Relaxed structures: PtNO2F6

Hydrostatic pressure was applied to PtNO2F6. The atoms and the lattice relaxed at each pressure.

PtNO2F6 (Cmmm), at 2 GPa, spin-polarized, relaxed in r2SCAN+D3(BJ) (VASP):
{"group": "Cmmm", "cell": {"a": 6.332, "b": 6.782, "c": 5.464}, "sites": [["F", "4g", 0.2014, 0.5, 0], ["F", "8n", 0, 0.1951, 0.2514], ["N", "2c", 0, 0.5, 0.5], ["O", "4h", 0.1785, 0.5, 0.5], ["Pt", "2a", 0, 0, 0]]}

PtNO2F6 (Cmmm), at 2 GPa, spin-polarized, relaxed in rev-vdW-DF2 (VASP):
{"group": "Cmmm", "cell": {"a": 6.405, "b": 6.869, "c": 5.483}, "sites": [["F", "4g", 0.2017, 0.5, 0], ["F", "8n", 0, 0.1935, 0.2523], ["N", "2c", 0, 0.5, 0.5], ["O", "4h", 0.1776, 0.5, 0.5], ["Pt", "2a", 0, 0, 0]]}

PtNO2F6 (Cmmm), at 4 GPa, spin-polarized, relaxed in r2SCAN+D3(BJ) (VASP):
{"group": "Cmmm", "cell": {"a": 6.218, "b": 6.701, "c": 5.408}, "sites": [["F", "4g", 0.1965, 0.5, 0], ["F", "8n", 0, 0.1967, 0.2538], ["N", "2c", 0, 0.5, 0.5], ["O", "4h", 0.1817, 0.5, 0.5], ["Pt", "2a", 0, 0, 0]]}

PtNO2F6 (Cmmm), at 4 GPa, spin-polarized, relaxed in rev-vdW-DF2 (VASP):
{"group": "Cmmm", "cell": {"a": 6.274, "b": 6.773, "c": 5.428}, "sites": [["F", "4g", 0.1964, 0.5, 0], ["F", "8n", 0, 0.1955, 0.2547], ["N", "2c", 0, 0.5, 0.5], ["O", "4h", 0.1813, 0.5, 0.5], ["Pt", "2a", 0, 0, 0]]}

PtNO2F6 (Cmmm), at 6 GPa, spin-polarized, relaxed in r2SCAN+D3(BJ) (VASP):
{"group": "Cmmm", "cell": {"a": 6.137, "b": 6.633, "c": 5.362}, "sites": [["F", "4g", 0.1932, 0.5, 0], ["F", "8n", 0, 0.1982, 0.2558], ["N", "2c", 0, 0.5, 0.5], ["O", "4h", 0.184, 0.5, 0.5], ["Pt", "2a", 0, 0, 0]]}

PtNO2F6 (Cmmm), at 6 GPa, spin-polarized, relaxed in rev-vdW-DF2 (VASP):
{"group": "Cmmm", "cell": {"a": 6.185, "b": 6.696, "c": 5.381}, "sites": [["F", "4g", 0.1928, 0.5, 0], ["F", "8n", 0, 0.1971, 0.2567], ["N", "2c", 0, 0.5, 0.5], ["O", "4h", 0.1838, 0.5, 0.5], ["Pt", "2a", 0, 0, 0]]}

PtNO2F6 (Cmmm), at 8 GPa, spin-polarized, relaxed in r2SCAN+D3(BJ) (VASP):
{"group": "Cmmm", "cell": {"a": 6.074, "b": 6.576, "c": 5.322}, "sites": [["F", "4g", 0.1907, 0.5, 0], ["F", "8n", 0, 0.1993, 0.2575], ["N", "2c", 0, 0.5, 0.5], ["O", "4h", 0.1859, 0.5, 0.5], ["Pt", "2a", 0, 0, 0]]}

PtNO2F6 (Cmmm), at 8 GPa, spin-polarized, relaxed in rev-vdW-DF2 (VASP):
{"group": "Cmmm", "cell": {"a": 6.116, "b": 6.63, "c": 5.34}, "sites": [["F", "4g", 0.1901, 0.5, 0], ["F", "8n", 0, 0.1985, 0.2584], ["N", "2c", 0, 0.5, 0.5], ["O", "4h", 0.1858, 0.5, 0.5], ["Pt", "2a", 0, 0, 0]]}
